Relaxed structures from a DFT study of the N vacancy at the threading mixed (a+c) dislocation in AlN (P63mc)

They can include metastable forms and reference structures, such as a clean host or a free molecule. Learned potentials proposed many of the starting structures, and made any amorphous part.

The defect in the dipole's cell (Al336N335, charge -2, net moment 1 μB), relaxed in r2SCAN:
671
Lattice="18.421 -18.8895 1.8583 18.7425 18.8895 -2.6399 0 0 9.9566" pbc="T T T"
N 22.896 11.651 -1.527
N 16.701 11.776 -1.453
Al 27.48 7.231 -1.386
N 19.831 11.706 -1.402
Al 25.933 9.846 -1.253
Al 13.477 9.986 -1.208
N 18.528 14.436 -1.195
N 21.588 14.376 -1.25
Al 24.438 7.192 -1.072
N 15.402 14.571 -1.11
Al 26.082 4.548 -1.042
Al 15.101 7.231 -1.023
Al 22.873 9.865 -0.987
Al 16.64 9.954 -0.951
Al 24.461 12.515 -1
Al 23.043 4.51 -0.851
Al 18.252 7.232 -0.893
Al 21.366 7.202 -0.91
Al 19.779 9.904 -0.882
Al 15.139 12.72 -0.914
N 20.428 17.108 -0.931
N 17.368 17.198 -0.886
Al 16.829 4.532 -0.814
Al 19.957 4.525 -0.782
Al 18.297 12.624 -0.761
Al 21.407 12.571 -0.799
Al 31.401 1.129 -0.675
Al 24.855 1.83 -0.702
Al 34.493 1.027 -0.618
Al 18.675 1.829 -0.596
Al 21.765 1.819 -0.625
Al 26.641 -0.838 -0.455
Al 29.59 -0.636 -0.525
Al 20.109 15.294 -0.532
Al 17.052 15.378 -0.502
N 31.924 4.72 -0.236
Al 18.948 18.031 -0.216
Al 28.53 -3.54 -0.112
Al 9.441 0.455 -0.071
Al 33.413 3.697 -0.069
N 7.09 4.404 -0.024
Al 6.556 0.777 0.064
Al 3.5 0.87 0.084
Al 13.171 -3.679 0.24
Al 30.279 -6.118 0.321
N 8.819 7.075 0.265
Al 5.426 3.533 0.39
N 28.988 4.638 0.367
N 10.372 9.865 0.372
N 10.371 4.264 0.461
N 27.443 7.239 0.496
N 8.721 -4.675 0.648
Al 8.618 3.432 0.593
N 11.959 7.112 0.614
N 25.898 9.872 0.632
Al 11.76 -6.378 0.721
Al 30.58 3.858 0.723
Al 7.183 6.196 0.679
N 13.508 9.956 0.712
N 7.17 -7.285 0.809
N 26.067 4.538 0.84
N 24.42 7.198 0.815
N 13.674 4.417 0.945
Al 29.025 6.384 0.928
N 15.12 7.206 0.891
N 22.853 9.881 0.906
N 24.416 12.554 0.888
Al 10.247 -9.028 0.994
Al 10.272 -3.883 1.014
N 23.049 4.5 1.044
Al 10.358 6.124 1.01
N 18.266 7.218 1.012
N 21.367 7.2 0.987
N 16.66 9.938 0.96
N 19.779 9.908 1.019
N 15.161 12.698 1
N 27.944 1.922 1.064
N 16.85 4.506 1.095
N 19.973 4.51 1.12
Al 11.927 8.98 1.135
Al 27.471 8.991 1.062
N 18.291 12.634 1.148
N 21.381 12.596 1.099
Al 8.74 -6.425 1.219
N 5.835 -4.583 1.187
N 32.759 -1.493 1.163
N 31.411 1.368 1.22
N 24.868 1.809 1.198
N 29.583 -0.612 1.341
N 34.526 1.101 1.287
N 12.498 1.616 1.32
N 15.6 1.771 1.301
N 18.693 1.808 1.307
N 21.782 1.802 1.276
Al 25.99 6.322 1.32
Al 13.499 11.816 1.28
N 26.653 -0.863 1.442
Al 27.651 3.714 1.392
Al 13.551 6.271 1.391
Al 15.061 9.047 1.435
Al 24.409 8.971 1.385
N 20.081 15.332 1.369
N 17.066 15.413 1.39
N 7.805 -1.975 1.51
N 20.503 -0.903 1.505
N 23.582 -0.905 1.472
Al 12.156 3.448 1.525
Al 22.931 6.298 1.546
Al 32.459 -3.274 1.616
N 4.749 -1.838 1.628
N 11.317 -1.33 1.634
N 14.343 -0.988 1.63
N 17.424 -0.91 1.554
Al 24.627 3.618 1.631
Al 16.706 6.331 1.583
Al 19.834 6.318 1.629
Al 18.21 9.027 1.584
Al 21.328 8.989 1.563
Al 22.911 11.645 1.561
Al 16.678 11.738 1.62
N 22.321 -14.393 1.714
N 19.212 -14.331 1.742
Al 7.391 -3.755 1.746
N 19.215 -3.607 1.733
N 22.295 -3.618 1.689
N 25.394 -3.605 1.711
Al 34.365 -0.709 1.724
Al 15.317 3.595 1.702
Al 21.551 3.611 1.739
Al 19.825 11.692 1.675
N 18.922 18.078 1.682
N 20.91 -6.317 1.848
N 28.53 -3.536 1.814
Al 31.344 -0.505 1.826
N 9.415 0.486 1.791
Al 26.479 0.972 1.833
Al 18.447 3.624 1.761
N 33.398 3.787 1.803
Al 21.575 14.354 1.838
Al 15.49 14.47 1.828
N 16.156 -14.264 1.909
N 24.064 -11.751 1.909
N 20.923 -11.689 1.868
N 22.526 -9.029 1.906
N 24.021 -6.335 1.855
N 16.157 -3.626 1.858
Al 23.37 0.911 1.906
Al 29.549 1.3 1.869
Al 18.522 14.408 1.9
Al 18.842 -17.961 1.983
N 17.83 -11.64 1.984
N 25.663 -9.057 1.999
N 19.415 -8.99 1.951
N 17.826 -6.301 1.953
N 27.152 -6.306 1.973
Al 4.412 -3.647 2.007
N 6.567 0.816 1.954
Al 14.123 0.843 2.001
N 3.524 0.9 1.983
Al 17.19 0.907 1.976
Al 20.275 0.911 1.952
N 16.337 -8.968 2.138
N 13.145 -3.755 2.106
Al 22.082 -1.801 2.145
Al 25.173 -1.778 2.129
Al 28.277 -1.687 2.111
Al 33.034 2.011 2.055
Al 20.728 -15.295 2.229
N 14.767 -6.336 2.19
Al 19.002 -1.796 2.188
Al 11.174 0.526 2.175
Al 20.403 17.082 2.15
Al 17.356 17.162 2.215
Al 17.664 -15.244 2.32
N 14.775 -11.586 2.268
N 30.318 -6.222 2.26
Al 20.781 -4.508 2.347
Al 23.877 -4.511 2.338
Al 15.936 -1.817 2.275
Al 9.488 -1.484 2.339
Al 6.356 -1.019 2.294
N 5.451 3.568 2.298
Al 22.461 -12.624 2.418
Al 17.721 -4.501 2.442
Al 27.002 -4.461 2.409
Al 12.894 -1.966 2.397
Al 3.266 -0.921 2.366
Al 19.365 -12.579 2.46
Al 20.965 -9.907 2.499
Al 24.081 -9.945 2.521
N 13.261 -8.969 2.465
Al 19.384 -7.2 2.511
Al 22.475 -7.221 2.456
Al 25.602 -7.223 2.522
N 8.636 3.437 2.485
N 30.443 3.683 2.503
Al 17.888 -9.879 2.623
N 11.709 -6.343 2.6
N 7.207 6.212 2.588
Al 16.309 -12.535 2.661
N 11.724 -11.598 2.694
Al 27.221 -9.97 2.692
Al 16.333 -7.198 2.695
Al 28.745 -7.169 2.722
Al 14.709 -4.549 2.655
Al 30.134 -4.378 2.657
Al 8.194 1.596 2.651
Al 5.115 1.741 2.668
Al 2.036 1.808 2.687
N 10.147 -3.662 2.784
Al 31.962 4.604 2.846
N 28.968 6.326 2.809
Al 14.836 -9.847 2.897
N 10.2 -9.001 2.875
N 10.411 6.119 2.933
N 27.424 8.96 2.945
Al 13.289 -7.211 3.022
Al 7.092 4.37 3.039
Al 13.306 -12.466 3.078
N 8.687 -6.368 3.098
Al 11.702 -4.558 3.114
N 11.961 8.956 3.053
N 25.935 6.289 3.207
N 13.527 11.796 3.192
Al 11.783 -9.862 3.286
N 27.548 3.636 3.262
N 13.581 6.248 3.302
Al 8.791 7.075 3.327
N 15.085 9.033 3.348
N 24.371 8.954 3.275
N 12.139 3.453 3.417
N 22.889 6.276 3.441
Al 10.347 9.886 3.441
Al 10.259 -7.258 3.467
N 32.533 -3.216 3.494
N 24.559 3.579 3.525
Al 10.41 4.297 3.544
Al 29.142 4.556 3.501
N 16.705 6.312 3.49
N 19.812 6.3 3.531
N 18.213 9.022 3.489
N 21.31 8.984 3.46
N 22.894 11.652 3.452
N 16.702 11.75 3.533
N 7.294 -3.668 3.611
N 34.374 -0.643 3.597
N 15.297 3.57 3.609
N 21.502 3.581 3.639
Al 27.5 7.204 3.59
N 19.829 11.708 3.575
N 31.372 -0.48 3.68
N 26.408 0.924 3.738
N 29.476 1.218 3.735
N 18.413 3.596 3.666
Al 11.941 7.135 3.675
Al 25.94 9.837 3.725
N 21.572 14.378 3.733
N 15.366 14.465 3.702
Al 8.841 -4.634 3.766
N 23.312 0.873 3.807
Al 13.479 9.975 3.776
N 18.486 14.44 3.799
N 18.87 -17.926 3.887
Al 7.22 -7.271 3.907
N 4.353 -3.599 3.898
N 14.096 0.806 3.897
N 17.154 0.872 3.875
N 20.228 0.877 3.853
N 33.036 2.069 3.926
Al 26.095 4.547 3.938
Al 24.444 7.19 3.907
N 22.04 -1.834 4.046
N 25.138 -1.816 4.031
N 28.257 -1.728 4.01
N 11.155 0.554 4.05
Al 13.65 4.466 4.006
Al 15.102 7.226 3.957
Al 16.642 9.94 4.041
Al 22.875 9.865 3.992
Al 24.462 12.512 3.979
N 20.749 -15.265 4.131
N 18.958 -1.83 4.087
Al 32.802 -1.462 4.13
Al 23.046 4.511 4.128
Al 18.253 7.228 4.088
Al 21.368 7.202 4.069
Al 19.779 9.905 4.097
Al 15.131 12.685 4.098
N 20.41 17.109 4.051
N 17.321 17.185 4.11
N 17.677 -15.201 4.213
N 20.744 -4.532 4.245
N 23.849 -4.537 4.241
N 15.894 -1.857 4.171
N 9.431 -1.377 4.24
N 6.303 -0.963 4.197
Al 27.892 1.972 4.197
Al 16.83 4.53 4.165
Al 19.958 4.524 4.198
Al 18.29 12.62 4.221
Al 21.404 12.572 4.182
N 22.472 -12.601 4.32
Al 5.849 -4.606 4.286
N 17.674 -4.53 4.335
N 26.99 -4.493 4.315
N 12.875 -2.022 4.276
N 3.223 -0.872 4.265
Al 31.347 1.322 4.275
Al 24.845 1.831 4.277
N 19.364 -12.555 4.355
N 20.955 -9.899 4.398
N 24.084 -9.943 4.427
N 19.354 -7.21 4.406
N 22.457 -7.232 4.359
N 25.596 -7.241 4.433
Al 29.643 -0.576 4.428
Al 34.51 1.054 4.404
Al 12.499 1.686 4.39
Al 15.584 1.804 4.375
Al 18.674 1.828 4.383
Al 21.764 1.818 4.354
N 16.295 -12.504 4.546
N 17.864 -9.869 4.514
N 14.644 -4.585 4.539
Al 23.574 -0.887 4.55
Al 26.659 -0.834 4.514
N 8.146 1.66 4.542
Al 20.079 15.295 4.452
Al 16.929 15.356 4.477
Al 17.381 -17.006 4.614
N 27.24 -9.986 4.608
N 16.286 -7.212 4.583
N 28.755 -7.2 4.639
N 30.177 -4.402 4.56
Al 7.75 -2.048 4.61
Al 17.411 -0.886 4.632
Al 20.49 -0.886 4.582
N 5.079 1.789 4.567
N 2.002 1.853 4.586
Al 4.716 -1.869 4.708
Al 11.287 -1.211 4.731
Al 14.331 -0.946 4.707
N 31.851 4.681 4.709
Al 19.245 -14.364 4.828
Al 22.34 -14.42 4.79
N 14.793 -9.856 4.782
Al 19.206 -3.592 4.813
Al 22.285 -3.603 4.765
Al 25.389 -3.587 4.782
Al 18.91 18.023 4.762
N 13.252 -12.492 4.95
Al 20.935 -11.701 4.948
N 13.229 -7.239 4.906
Al 20.906 -6.306 4.926
Al 24.01 -6.32 4.929
Al 16.158 -3.603 4.944
Al 28.536 -3.516 4.884
Al 9.442 0.456 4.907
Al 33.391 3.726 4.915
Al 16.207 -14.305 5.003
Al 24.059 -11.759 4.979
Al 19.425 -8.99 5.033
Al 22.522 -9.025 4.981
Al 17.831 -6.292 5.038
Al 27.137 -6.279 5.046
N 11.615 -4.639 4.982
Al 6.558 0.778 5.043
N 7.09 4.405 4.954
Al 17.86 -11.657 5.07
Al 25.647 -9.048 5.068
Al 3.504 0.871 5.065
N 11.734 -9.888 5.168
Al 16.359 -8.976 5.228
Al 13.17 -3.681 5.219
N 8.82 7.077 5.243
N 10.2 -7.29 5.346
Al 14.787 -6.321 5.285
Al 30.278 -6.182 5.324
Al 14.819 -11.628 5.369
Al 32.026 -3.549 5.428
Al 5.427 3.534 5.369
N 10.371 4.266 5.439
N 29.048 4.55 5.363
N 10.372 9.876 5.351
N 27.455 7.213 5.466
Al 13.301 -8.993 5.56
N 8.719 -4.679 5.627
Al 8.619 3.433 5.572
N 11.959 7.116 5.593
N 25.903 9.863 5.609
Al 11.76 -6.381 5.7
Al 7.183 6.198 5.657
N 13.507 9.972 5.695
Al 11.786 -11.643 5.802
N 7.172 -7.291 5.788
N 26.089 4.518 5.822
N 24.428 7.19 5.795
Al 30.619 3.676 5.854
N 13.674 4.419 5.923
Al 29.036 6.326 5.889
N 15.12 7.213 5.871
N 22.855 9.879 5.884
N 16.649 9.965 5.948
N 24.417 12.551 5.866
Al 10.253 -9.037 5.975
Al 10.27 -3.888 5.993
N 32.718 -1.65 5.977
N 23.054 4.499 6.022
Al 10.359 6.127 5.989
N 18.264 7.226 5.992
N 21.369 7.2 5.965
Al 27.476 8.972 6.035
N 19.778 9.912 5.997
N 15.115 12.777 6.008
N 31.228 1.832 6.05
N 27.963 1.861 6.092
N 16.85 4.509 6.074
N 19.973 4.513 6.099
Al 11.927 8.989 6.114
N 18.286 12.638 6.123
N 21.378 12.595 6.079
Al 8.741 -6.429 6.198
N 5.83 -4.585 6.167
N 24.866 1.804 6.178
N 29.659 -0.701 6.316
N 34.446 1.076 6.298
N 12.497 1.617 6.299
N 15.599 1.772 6.279
N 18.693 1.809 6.285
N 21.781 1.802 6.254
Al 26.002 6.308 6.297
Al 13.48 11.853 6.269
N 20.059 15.332 6.348
N 23.579 -0.906 6.449
N 26.643 -0.867 6.411
Al 27.678 3.67 6.38
Al 13.551 6.275 6.369
Al 24.412 8.966 6.362
Al 15.057 9.06 6.415
N 16.994 15.406 6.38
N 17.358 -16.955 6.514
N 7.802 -1.976 6.489
N 17.423 -0.91 6.532
N 20.502 -0.903 6.483
Al 12.156 3.45 6.503
Al 22.933 6.296 6.523
Al 21.327 8.991 6.541
Al 22.91 11.644 6.539
N 4.741 -1.839 6.608
N 11.317 -1.329 6.613
N 14.343 -0.988 6.608
Al 24.634 3.613 6.608
Al 16.705 6.335 6.562
Al 19.834 6.322 6.607
Al 18.203 9.042 6.562
Al 16.647 11.802 6.596
N 22.322 -14.392 6.693
N 19.212 -14.328 6.723
Al 7.388 -3.756 6.724
N 19.213 -3.608 6.711
N 22.291 -3.619 6.666
N 25.382 -3.611 6.685
Al 34.227 -0.78 6.693
Al 15.317 3.596 6.68
Al 18.447 3.625 6.739
Al 21.552 3.612 6.717
Al 19.817 11.697 6.653
N 18.906 18.078 6.657
N 20.922 -11.688 6.847
N 20.909 -6.318 6.826
N 24.019 -6.337 6.834
N 16.156 -3.627 6.836
N 28.467 -3.532 6.762
N 9.413 0.485 6.77
Al 26.473 0.958 6.82
Al 29.634 1.144 6.827
N 33.376 3.823 6.796
Al 21.562 14.356 6.812
N 16.151 -14.256 6.889
N 24.064 -11.751 6.887
N 19.413 -8.99 6.929
N 22.525 -9.03 6.884
N 17.824 -6.302 6.932
N 6.564 0.815 6.933
Al 20.274 0.911 6.931
Al 23.368 0.91 6.885
Al 18.475 14.413 6.857
Al 15.237 14.768 6.888
Al 18.85 -17.96 6.968
N 17.828 -11.639 6.961
N 25.662 -9.058 6.977
N 27.149 -6.307 6.955
Al 4.402 -3.647 6.987
Al 31.192 -1.518 7.005
Al 14.122 0.844 6.979
N 3.515 0.899 6.963
Al 17.19 0.908 6.954
Al 32.928 2.041 7.001
N 16.332 -8.973 7.117
N 13.144 -3.755 7.084
Al 22.079 -1.802 7.122
Al 25.164 -1.784 7.105
Al 28.235 -1.7 7.074
Al 20.39 17.082 7.122
Al 20.728 -15.294 7.209
N 14.765 -6.338 7.168
N 30.324 -6.212 7.216
Al 19.001 -1.796 7.166
Al 11.172 0.527 7.153
Al 17.33 17.165 7.159
Al 17.661 -15.236 7.303
N 14.761 -11.599 7.251
Al 20.778 -4.508 7.325
Al 23.87 -4.513 7.316
Al 15.936 -1.817 7.253
Al 9.487 -1.485 7.317
Al 6.351 -1.02 7.273
Al 3.253 -0.923 7.345
N 5.448 3.567 7.276
Al 19.364 -12.577 7.438
Al 22.461 -12.623 7.396
N 13.255 -8.974 7.443
Al 22.474 -7.222 7.436
Al 17.72 -4.502 7.42
Al 26.989 -4.464 7.399
Al 12.894 -1.965 7.375
Al 20.964 -9.907 7.478
Al 24.08 -9.945 7.5
Al 19.383 -7.2 7.489
Al 25.602 -7.225 7.503
N 8.635 3.436 7.463
Al 16.306 -12.531 7.642
Al 17.886 -9.878 7.601
N 11.707 -6.345 7.578
Al 14.708 -4.55 7.633
Al 30.172 -4.286 7.588
Al 8.192 1.595 7.629
Al 5.109 1.74 7.646
N 30.429 3.837 7.64
N 7.207 6.211 7.566
N 11.717 -11.607 7.676
Al 27.224 -9.965 7.671
Al 16.331 -7.2 7.673
Al 28.757 -7.145 7.715
Al 2.02 1.804 7.664
N 10.145 -3.663 7.761
N 28.936 6.384 7.769
Al 14.829 -9.855 7.874
N 10.199 -9.006 7.854
Al 31.968 4.682 7.858
N 10.412 6.12 7.911
N 27.415 8.977 7.92
Al 13.283 -12.507 8.045
Al 13.287 -7.214 8.001
Al 7.09 4.368 8.017
N 11.963 8.957 8.031
N 8.687 -6.37 8.076
Al 11.701 -4.559 8.092
N 27.538 3.636 8.245
N 25.931 6.291 8.188
N 13.526 11.819 8.189
Al 11.78 -9.872 8.268
N 13.582 6.25 8.28
Al 8.791 7.073 8.305
N 15.083 9.041 8.326
N 24.369 8.955 8.253
Al 10.258 -7.262 8.445
N 12.139 3.454 8.395
N 22.887 6.275 8.419
N 21.309 8.984 8.438
Al 10.348 9.884 8.415
N 24.554 3.576 8.501
Al 10.41 4.297 8.522
Al 29.069 4.648 8.469
N 16.704 6.315 8.468
N 19.81 6.302 8.508
N 18.211 9.028 8.466
N 7.292 -3.669 8.589
N 34.299 -0.684 8.586
N 15.297 3.571 8.587
N 18.412 3.597 8.644
N 21.5 3.581 8.616
Al 8.839 -4.636 8.744
N 31.337 -0.738 8.704
N 26.423 0.919 8.72
N 29.552 1.165 8.722
Al 11.942 7.136 8.652
N 20.229 0.878 8.832
N 23.316 0.874 8.787
N 18.845 -17.931 8.868
Al 7.221 -7.277 8.883
N 4.346 -3.602 8.877
N 14.096 0.807 8.874
N 17.154 0.873 8.853
N 32.984 2.03 8.893
N 22.034 -1.834 9.024
N 25.123 -1.816 9.008
N 28.21 -1.749 8.979
N 11.155 0.556 9.028
Al 13.65 4.467 8.983
N 20.743 -15.268 9.11
N 15.894 -1.856 9.149
N 18.957 -1.829 9.065
Al 27.936 1.966 9.129
N 17.663 -15.209 9.193
N 20.741 -4.532 9.223
N 23.838 -4.538 9.22
Al 32.812 -1.69 9.229
N 9.431 -1.377 9.217
N 6.301 -0.964 9.174
N 3.216 -0.874 9.243
N 19.363 -12.557 9.333
N 22.47 -12.603 9.298
N 22.456 -7.233 9.338
Al 5.845 -4.608 9.263
N 17.674 -4.529 9.313
N 26.952 -4.495 9.307
N 12.875 -2.02 9.253
N 20.955 -9.901 9.376
N 24.083 -9.945 9.406
N 19.354 -7.209 9.384
N 25.593 -7.245 9.412
N 30.043 -4.461 9.437
Al 12.499 1.687 9.368
Al 15.585 1.805 9.353
N 16.298 -12.497 9.527
N 17.866 -9.867 9.493
N 14.644 -4.583 9.517
Al 23.567 -0.886 9.529
N 8.145 1.659 9.52
N 5.077 1.787 9.545
Al 17.339 -17.02 9.588
N 27.239 -9.989 9.586
N 16.288 -7.207 9.56
N 28.755 -7.211 9.627
Al 7.749 -2.048 9.588
Al 17.41 -0.885 9.61
Al 20.487 -0.885 9.561
N 1.997 1.851 9.562
Al 22.279 -3.602 9.743
Al 4.712 -1.87 9.684
Al 11.287 -1.21 9.708
Al 14.331 -0.944 9.685
Al 19.237 -14.369 9.804
Al 22.336 -14.422 9.767
N 14.797 -9.839 9.758
Al 19.205 -3.59 9.791
Al 25.373 -3.585 9.763
N 13.257 -12.447 9.922
Al 20.935 -11.703 9.926
N 13.23 -7.232 9.884
Al 20.906 -6.306 9.904
Al 24.01 -6.32 9.906
Al 16.158 -3.601 9.922
Al 16.202 -14.299 9.981
Al 24.059 -11.76 9.957
Al 17.864 -11.655 10.049
Al 19.427 -8.989 10.011
Al 22.522 -9.026 9.959
Al 25.647 -9.05 10.045
Al 17.833 -6.289 10.016
Al 27.14 -6.281 10.017
N 11.616 -4.635 9.96
N 11.732 -9.87 10.148
Al 16.363 -8.968 10.205
Al 14.826 -11.606 10.339
N 10.199 -7.283 10.325
Al 14.788 -6.318 10.262
Al 13.302 -8.985 10.538
Al 11.775 -11.625 10.768
N 17.344 -16.963 11.482
